Relaxed structures from a DFT study of these cases:
- a 2-atom Cu cluster on graphene
- a single Cu adatom on graphene
- a 3-atom Cu cluster on graphene
- a 4-atom Cu cluster on graphene
- a 5-atom Cu cluster on graphene
- a 6-atom Cu cluster on graphene

They can include metastable forms and reference structures, such as a clean host or a free molecule. Learned potentials proposed many of the starting structures, and made any amorphous part.

A slab (C50Cu5), relaxed in rev-vdW-DF2:
55
Lattice="12.3195 0 0 6.1598 10.669 0 0 0 18.5679" pbc="T T F"
C 2.465 0.004 1.974
C 4.929 0.002 1.974
C 7.392 0 1.991
C 9.855 0.003 2.003
C 12.319 0.005 1.993
C 1.232 0.714 1.979
C 3.697 0.712 1.968
C 6.16 0.711 1.979
C 8.623 0.711 1.995
C 11.086 0.713 1.996
C 3.694 2.133 1.968
C 6.159 2.132 1.979
C 8.625 2.132 1.997
C 11.088 2.134 1.995
C 13.551 2.135 1.979
C 2.463 2.844 1.975
C 4.927 2.842 1.975
C 7.392 2.841 1.994
C 9.856 2.842 2.003
C 12.319 2.845 1.991
C 4.925 4.262 1.994
C 7.391 4.259 2.019
C 9.858 4.263 2.021
C 12.319 4.267 1.999
C 14.781 4.266 1.988
C 3.69 4.974 2.001
C 6.157 4.964 2.027
C 8.627 4.966 2.047
C 11.089 4.979 2.013
C 13.55 4.979 1.997
C 11.094 6.401 2.013
C 13.549 6.4 2.001
C 16.001 6.395 2.031
C 9.87 7.119 2.031
C 12.322 7.114 2.001
C 14.777 7.113 2.013
C 9.861 8.54 2
C 12.321 8.536 1.996
C 14.782 8.536 2.012
C 17.244 8.548 2.046
C 7.394 8.55 2.026
C 11.09 9.249 1.986
C 13.552 9.247 1.998
C 6.16 9.255 2.018
C 8.627 9.253 1.992
C 16.013 9.251 2.02
C 6.154 6.391 2.104
C 8.637 6.398 2.081
C 4.914 7.116 2.079
C 7.398 7.123 2.104
Cu 8.06 6.675 4.117
Cu 5.475 6.867 4.117
Cu 6.769 6.783 6.098
Cu 9.075 6.412 6.19
Cu 4.464 7.157 6.188

A slab (C50Cu6), relaxed in r2SCAN+rVV10:
56
Lattice="12.2745 0 0 6.1372 10.63 0 0 0 18.5" pbc="T T F"
C 12.273 0 1.915
C 1.228 0.71 1.919
C 11.048 0.709 1.919
C 1.226 2.125 1.917
C 11.047 2.126 1.917
C 12.275 2.835 1.92
C 2.454 0.001 1.968
C 4.909 0 2.019
C 3.683 0.709 1.993
C 6.138 0.709 2.028
C 8.594 0.707 2.003
C 3.682 2.125 1.993
C 6.136 2.125 2.031
C 8.592 2.125 2.009
C 2.455 2.833 1.97
C 4.91 2.835 2.023
C 7.365 2.836 2.03
C 9.822 2.836 1.97
C 2.454 4.251 2.008
C 4.909 4.251 2.032
C 7.364 4.252 2.033
C 9.819 4.252 1.993
C 12.273 4.251 1.968
C 3.684 4.961 2.029
C 6.138 4.961 2.037
C 8.593 4.961 2.023
C 11.048 4.961 1.993
C 13.501 4.961 2.002
C 3.681 6.378 2.03
C 6.136 6.378 2.031
C 8.592 6.377 2.03
C 11.046 6.377 2.019
C 13.501 6.377 2.023
C 4.911 7.088 2.021
C 7.366 7.087 2.028
C 9.821 7.087 2.027
C 12.275 7.087 2.025
C 14.73 7.087 2.027
C 4.908 8.504 1.991
C 7.364 8.504 2.007
C 9.819 8.504 2.023
C 12.273 8.503 2.03
C 14.729 8.504 2.019
C 6.137 9.215 1.967
C 8.594 9.215 2.002
C 11.048 9.213 2.025
C 13.503 9.213 2.026
C 15.958 9.213 1.992
C 13.501 10.629 2.024
C 15.957 10.629 1.968
Cu 7.015 9.52 4.839
Cu 9.695 1.88 4.862
Cu 14.016 3.378 4.86
Cu 11.396 0.351 5.13
Cu 1.353 1.124 5.129
Cu 11.842 2.671 5.125

A slab (C50Cu6), relaxed in r2SCAN+rVV10:
56
Lattice="12.2745 0 0 6.1372 10.63 0 0 0 18.5" pbc="T T F"
C 6.14 6.378 1.949
C 0 0 2.024
C 2.454 0 2.005
C 4.909 0.001 1.996
C 7.363 0.003 2.027
C 9.821 0.004 2.034
C 1.228 0.71 2.025
C 3.683 0.707 2.002
C 6.137 0.71 2.007
C 8.592 0.711 2.029
C 11.049 0.71 2.03
C 1.227 2.125 2.037
C 3.684 2.124 2.002
C 6.138 2.127 1.995
C 8.591 2.127 2.012
C 11.044 2.125 2.026
C 2.459 2.831 2.023
C 4.911 2.834 1.986
C 7.365 2.836 1.991
C 9.819 2.835 2.01
C 12.272 2.831 2.036
C 2.466 4.245 2.027
C 4.913 4.25 1.959
C 12.262 4.244 2.039
C 7.364 4.253 1.967
C 9.817 4.252 1.984
C 3.688 4.957 1.962
C 6.139 4.961 1.952
C 8.591 4.962 1.964
C 11.043 4.959 1.987
C 3.691 6.374 1.953
C 8.591 6.378 1.957
C 11.041 6.378 1.96
C 4.914 7.085 1.955
C 7.366 7.089 1.96
C 9.817 7.088 1.957
C 12.262 7.09 1.984
C 14.743 7.085 2.027
C 4.914 8.503 2
C 7.365 8.505 1.979
C 9.818 8.505 1.969
C 12.267 8.505 1.985
C 6.139 9.213 2.002
C 8.592 9.214 1.984
C 11.045 9.215 1.978
C 13.495 9.218 2.034
C 15.966 9.219 2.035
C 13.5 4.95 2.081
C 13.495 6.378 2.059
C 14.731 8.51 2.052
Cu 13.56 5.748 4.104
Cu 14.629 8.017 4.189
Cu 12.668 7.521 5.485
Cu 14.649 4.222 5.6
Cu 14.786 6.511 5.95
Cu 12.586 5.273 6.168

A slab (C50Cu6), relaxed in r2SCAN+rVV10:
56
Lattice="12.2745 0 0 6.1372 10.63 0 0 0 18.5" pbc="T T F"
C 0.001 0.003 2.004
C 4.909 0 2.02
C 7.363 0.014 2.016
C 9.821 0.004 1.974
C 1.23 0.71 2.005
C 3.683 0.707 2.015
C 6.136 0.714 2.009
C 8.592 0.715 1.974
C 11.049 0.711 1.98
C 1.228 2.126 1.989
C 3.682 2.125 2.002
C 6.136 2.129 2
C 8.591 2.128 1.975
C 11.048 2.127 1.976
C 2.457 2.834 1.989
C 4.91 2.835 1.999
C 7.365 2.837 1.993
C 9.821 2.835 1.975
C 12.277 2.835 1.978
C 2.454 4.25 1.973
C 4.91 4.251 1.995
C 7.364 4.253 2.003
C 9.819 4.25 1.986
C 12.273 4.251 1.969
C 3.683 4.957 1.979
C 6.138 4.961 2.008
C 8.593 4.961 2.003
C 11.047 4.96 1.98
C 13.503 4.959 1.959
C 3.68 6.371 1.978
C 6.136 6.378 2.022
C 8.59 6.377 2.016
C 11.046 6.376 1.992
C 13.502 6.372 1.956
C 4.909 7.085 2.018
C 7.365 7.087 2.026
C 9.819 7.085 2.013
C 12.273 7.085 1.986
C 14.73 7.073 1.979
C 4.913 8.505 2.018
C 7.364 8.504 2.025
C 9.816 8.501 2.018
C 12.264 8.501 2.022
C 6.141 9.216 2.018
C 8.592 9.212 2.022
C 11.044 9.212 2.018
C 15.967 9.222 2.005
C 8.592 10.628 2.017
C 14.733 8.498 2.054
C 13.496 9.22 2.072
Cu 14.248 8.808 4.083
Cu 16.521 8.285 4.832
Cu 12.599 7.407 5.195
Cu 15.312 10.131 5.755
Cu 13.039 9.638 5.928
Cu 14.672 7.806 6.122

A slab (C50Cu6), relaxed in r2SCAN+rVV10:
56
Lattice="12.2745 0 0 6.1372 10.63 0 0 0 18.5" pbc="T T F"
C 1.229 0.708 1.846
C 2.456 -0.001 1.92
C 12.274 0.005 1.87
C 11.044 0.705 1.862
C 11.051 2.123 1.899
C 13.497 2.124 1.871
C 12.276 2.839 1.863
C 12.275 4.254 1.934
C 15.955 10.628 1.936
C 3.684 0.704 1.978
C 6.137 0.707 2.031
C 8.59 0.705 1.99
C 3.688 2.122 2.022
C 8.586 2.122 2.031
C 2.453 2.835 2.005
C 9.819 2.835 2.021
C 9.82 4.26 2.029
C 14.729 4.26 2.018
C 11.049 4.964 1.987
C 13.5 4.965 1.98
C 11.048 6.38 2.008
C 13.501 6.38 2.005
C 15.956 6.379 2.048
C 9.821 7.087 2.027
C 12.275 7.088 2
C 14.729 7.087 2.024
C 7.371 8.501 2.021
C 9.822 8.504 2.004
C 12.275 8.504 2.004
C 14.727 8.504 2.006
C 17.177 8.5 2.016
C 6.137 9.213 2.004
C 8.597 9.213 1.976
C 11.049 9.212 1.999
C 13.501 9.212 2.002
C 15.953 9.212 1.981
C 11.048 10.628 2.005
C 13.501 10.628 2.012
C 6.137 2.124 2.056
C 4.912 2.834 2.06
C 7.363 2.834 2.064
C 4.91 4.252 2.073
C 7.365 4.252 2.079
C 3.683 4.963 2.054
C 6.137 4.96 2.083
C 8.592 4.963 2.063
C 6.138 6.377 2.072
C 8.594 6.379 2.053
C 4.909 7.085 2.053
C 7.366 7.084 2.058
Cu 2.171 2.516 4.142
Cu 10.413 2.521 4.12
Cu 6.255 9.611 4.137
Cu 1.33 0.642 5.257
Cu 11.235 0.664 5.266
Cu 12.426 2.704 5.284

A slab (C50Cu6), relaxed in r2SCAN+rVV10:
56
Lattice="12.2745 0 0 6.1372 10.63 0 0 0 18.5" pbc="T T F"
C 0.002 0.004 1.964
C 2.456 0.001 1.957
C 4.91 -0.001 1.993
C 7.364 0 2.03
C 9.819 0.012 2.035
C 1.229 0.71 1.956
C 3.682 0.708 1.972
C 6.137 0.707 2.014
C 8.59 0.712 2.036
C 11.05 0.714 2.002
C 1.227 2.127 1.962
C 3.682 2.125 1.969
C 6.138 2.125 2.014
C 8.592 2.128 2.031
C 11.047 2.13 2.002
C 2.454 2.833 1.957
C 4.91 2.832 1.99
C 7.364 2.833 2.029
C 9.819 2.836 2.023
C 12.274 2.836 1.979
C 4.909 4.247 1.992
C 7.366 4.249 2.037
C 2.453 4.25 1.951
C 9.819 4.254 2.023
C 12.273 4.253 1.981
C 6.139 4.948 2.043
C 3.678 4.956 1.958
C 8.593 4.961 2.036
C 11.047 4.961 2.001
C 13.5 4.959 1.963
C 8.596 6.379 2.023
C 11.047 6.378 1.998
C 13.498 6.375 1.969
C 15.945 6.369 1.979
C 7.376 7.092 2.028
C 9.822 7.088 2.001
C 12.273 7.086 1.99
C 14.723 7.08 1.971
C 4.918 8.515 2.014
C 7.372 8.506 1.966
C 9.821 8.504 1.985
C 12.273 8.503 2.004
C 14.722 8.499 2.031
C 6.144 9.218 1.962
C 8.595 9.213 1.962
C 11.047 9.213 1.994
C 13.498 9.212 2.026
C 15.954 9.219 2.048
C 6.146 6.373 2.088
C 4.903 7.082 2.061
Cu 5.416 6.817 4.105
Cu 16.203 8.851 4.18
Cu 4.573 5.07 5.533
Cu 5.882 8.687 5.56
Cu 16.251 7.282 5.89
Cu 6.367 6.482 6.199

A slab (C50Cu6, net moment 0.1 μB), relaxed in r2SCAN+rVV10:
56
Lattice="12.2745 0 0 6.1372 10.63 0 0 0 18.5" pbc="T T F"
C 0.001 0.001 2.022
C 2.455 0 2.005
C 4.909 0.001 1.997
C 7.363 0.003 2.028
C 9.822 0.004 2.033
C 1.228 0.71 2.024
C 3.682 0.708 2.002
C 6.135 0.71 2.008
C 8.592 0.711 2.029
C 11.049 0.71 2.028
C 1.228 2.125 2.037
C 3.685 2.124 2.003
C 6.138 2.126 1.995
C 8.591 2.126 2.011
C 11.045 2.126 2.025
C 2.458 2.831 2.023
C 4.911 2.834 1.986
C 7.365 2.835 1.99
C 9.818 2.834 2.009
C 12.271 2.831 2.035
C 2.466 4.246 2.026
C 12.263 4.245 2.037
C 4.913 4.25 1.957
C 7.365 4.252 1.967
C 9.817 4.251 1.984
C 3.688 4.957 1.961
C 6.138 4.96 1.951
C 8.591 4.961 1.964
C 11.042 4.959 1.986
C 3.692 6.374 1.957
C 6.14 6.378 1.95
C 8.591 6.378 1.956
C 11.041 6.378 1.96
C 4.915 7.086 1.958
C 7.365 7.088 1.959
C 9.816 7.088 1.955
C 12.261 7.091 1.986
C 14.742 7.085 2.031
C 4.915 8.504 1.999
C 7.366 8.504 1.978
C 9.818 8.505 1.97
C 12.267 8.506 1.988
C 6.14 9.214 2
C 8.592 9.213 1.984
C 11.044 9.214 1.979
C 13.494 9.218 2.038
C 15.966 9.22 2.032
C 13.5 4.95 2.08
C 13.494 6.38 2.061
C 14.733 8.511 2.054
Cu 13.552 5.733 4.107
Cu 14.631 8.007 4.179
Cu 12.671 7.519 5.478
Cu 14.633 4.221 5.616
Cu 14.78 6.51 5.945
Cu 12.577 5.28 6.173

A slab (C50Cu6), relaxed in PBEsol:
56
Lattice="12.294 0 0 6.147 10.6469 0 0 0 18.5294" pbc="T T F"
C 2.461 -0.001 1.937
C 12.294 0.006 1.897
C 1.232 0.709 1.871
C 11.061 0.706 1.883
C 11.069 2.127 1.928
C 13.519 2.127 1.897
C 12.296 2.844 1.883
C 12.295 4.262 1.943
C 15.98 10.645 1.942
C 3.691 0.705 1.987
C 6.147 0.709 2.021
C 8.603 0.706 1.989
C 3.696 2.125 2.039
C 8.598 2.124 2.04
C 2.459 2.84 2.026
C 9.833 2.84 2.045
C 9.836 4.268 2.043
C 14.753 4.269 2.023
C 11.067 4.973 1.992
C 13.522 4.973 1.979
C 11.065 6.391 2
C 13.522 6.391 1.989
C 15.981 6.389 2.038
C 9.836 7.099 2.024
C 12.294 7.1 1.982
C 14.752 7.098 2.008
C 7.384 8.514 2.04
C 9.837 8.518 2
C 12.294 8.518 1.981
C 14.75 8.517 1.988
C 17.203 8.513 2.025
C 6.146 9.228 2.027
C 8.611 9.227 1.988
C 11.066 9.226 1.985
C 13.522 9.226 1.981
C 15.977 9.226 1.979
C 11.066 10.645 1.999
C 13.522 10.645 1.997
C 6.147 2.128 2.052
C 4.921 2.839 2.062
C 7.375 2.838 2.064
C 4.919 4.259 2.07
C 7.377 4.259 2.078
C 3.689 4.971 2.051
C 6.148 4.969 2.078
C 8.606 4.971 2.066
C 6.147 6.388 2.071
C 8.607 6.389 2.055
C 4.916 7.096 2.052
C 7.378 7.096 2.063
Cu 2.137 2.516 4.093
Cu 10.441 2.495 4.082
Cu 6.258 9.67 4.095
Cu 1.322 0.654 5.243
Cu 11.246 0.661 5.281
Cu 12.432 2.708 5.281

A slab (C50Cu6), relaxed in rev-vdW-DF2:
56
Lattice="12.3195 0 0 6.1598 10.669 0 0 0 18.5679" pbc="T T F"
C 2.465 0 1.945
C 9.855 -0.001 1.947
C 12.319 0.005 1.876
C 1.232 0.711 1.863
C 11.087 0.709 1.869
C 11.092 2.131 1.892
C 13.546 2.131 1.876
C 12.32 2.846 1.869
C 12.32 4.269 1.946
C 7.391 -0.001 2.022
C 3.697 0.708 1.995
C 6.159 0.71 2.039
C 8.623 0.708 1.999
C 3.699 2.131 2.029
C 8.619 2.131 2.035
C 2.459 2.844 2.018
C 9.858 2.844 2.026
C 9.856 4.274 2.031
C 14.783 4.274 2.025
C 11.09 4.981 1.996
C 13.55 4.981 1.992
C 11.088 6.402 2.019
C 13.552 6.403 2.016
C 9.857 7.113 2.037
C 12.32 7.112 2.015
C 14.783 7.114 2.033
C 7.397 8.534 2.029
C 9.858 8.536 2.019
C 12.32 8.534 2.019
C 14.781 8.536 2.017
C 17.242 8.534 2.023
C 6.16 9.25 2.017
C 8.628 9.248 1.994
C 11.09 9.245 2.017
C 13.55 9.247 2.016
C 16.012 9.247 1.991
C 11.087 10.667 2.02
C 6.16 2.132 2.058
C 4.929 2.844 2.059
C 7.39 2.845 2.063
C 4.928 4.267 2.069
C 7.392 4.268 2.073
C 3.697 4.981 2.054
C 6.16 4.978 2.076
C 8.623 4.981 2.061
C 3.696 6.403 2.05
C 6.16 6.401 2.067
C 8.625 6.403 2.055
C 4.928 7.112 2.053
C 7.392 7.112 2.057
Cu 2.242 2.627 4.299
Cu 10.274 2.591 4.277
Cu 6.241 9.55 4.301
Cu 1.302 0.673 5.23
Cu 11.21 0.668 5.27
Cu 12.412 2.755 5.258

A slab (C50Cu6), relaxed in PBEsol:
56
Lattice="12.294 0 0 6.147 10.6469 0 0 0 18.5294" pbc="T T F"
C 2.46 0.001 1.938
C 1.231 0.711 1.94
C 3.688 0.709 1.946
C 1.229 2.131 1.937
C 3.688 2.128 1.949
C 2.459 2.838 1.936
C 2.457 4.257 1.944
C 13.521 4.967 1.949
C 0.002 0.005 1.969
C 4.918 -0.001 1.97
C 7.375 0 2.024
C 9.834 0.015 2.049
C 6.147 0.708 1.996
C 8.603 0.715 2.032
C 11.067 0.716 2.002
C 6.147 2.128 2.003
C 8.605 2.132 2.019
C 11.065 2.134 1.984
C 4.918 2.836 1.984
C 7.376 2.837 2.022
C 9.835 2.841 2.007
C 12.294 2.841 1.954
C 4.917 4.254 2.016
C 7.377 4.255 2.05
C 9.834 4.261 2.007
C 12.292 4.26 1.956
C 3.684 4.964 1.982
C 8.607 4.969 2.04
C 11.064 4.969 1.979
C 8.61 6.39 2.034
C 11.065 6.388 1.979
C 13.52 6.385 1.967
C 15.969 6.378 2.027
C 9.838 7.099 1.992
C 12.293 7.097 1.977
C 14.746 7.091 1.998
C 7.384 8.519 1.993
C 9.837 8.517 1.971
C 12.292 8.517 1.992
C 6.154 9.233 1.999
C 8.608 9.227 1.956
C 11.065 9.227 1.973
C 13.519 9.227 2.029
C 6.149 4.955 2.083
C 4.91 7.091 2.139
C 7.389 7.104 2.07
C 4.927 8.53 2.082
C 14.743 8.512 2.063
C 15.978 9.236 2.091
C 6.157 6.382 2.16
Cu 5.429 6.817 4.148
Cu 16.26 8.851 4.157
Cu 4.579 5.128 5.646
Cu 5.892 8.722 5.579
Cu 16.277 7.345 5.92
Cu 6.369 6.541 6.267

A slab (C50Cu6), relaxed in rev-vdW-DF2:
56
Lattice="12.3195 0 0 6.1598 10.669 0 0 0 18.5679" pbc="T T F"
C 0.002 0.004 1.971
C 2.465 0.001 1.96
C 4.928 -0.001 1.996
C 7.391 0 2.035
C 9.855 0.012 2.046
C 1.233 0.713 1.959
C 3.696 0.71 1.974
C 6.16 0.71 2.017
C 8.622 0.715 2.041
C 11.09 0.717 2.009
C 1.232 2.135 1.964
C 3.695 2.133 1.97
C 6.16 2.133 2.016
C 8.623 2.136 2.034
C 11.088 2.138 2.006
C 2.464 2.844 1.959
C 4.928 2.842 1.991
C 7.391 2.843 2.031
C 9.855 2.846 2.027
C 12.32 2.847 1.982
C 2.462 4.266 1.955
C 4.927 4.263 1.998
C 7.393 4.265 2.042
C 9.854 4.269 2.028
C 12.318 4.269 1.985
C 3.692 4.974 1.968
C 8.624 4.979 2.043
C 11.087 4.979 2.006
C 13.549 4.978 1.968
C 8.627 6.403 2.031
C 11.088 6.401 2.003
C 13.548 6.399 1.977
C 16.004 6.393 1.996
C 7.402 7.118 2.04
C 9.858 7.113 2.008
C 12.318 7.112 1.997
C 14.778 7.107 1.985
C 4.936 8.546 2.035
C 7.398 8.537 1.977
C 9.857 8.535 1.991
C 12.318 8.534 2.009
C 14.776 8.53 2.045
C 8.626 9.247 1.967
C 11.088 9.246 1.998
C 13.548 9.246 2.033
C 6.165 9.251 1.975
C 6.161 4.966 2.051
C 6.168 6.396 2.107
C 4.921 7.108 2.084
C 16.013 9.252 2.071
Cu 5.436 6.833 4.152
Cu 16.264 8.916 4.238
Cu 4.593 5.081 5.637
Cu 5.944 8.736 5.611
Cu 16.3 7.327 5.957
Cu 6.452 6.505 6.251
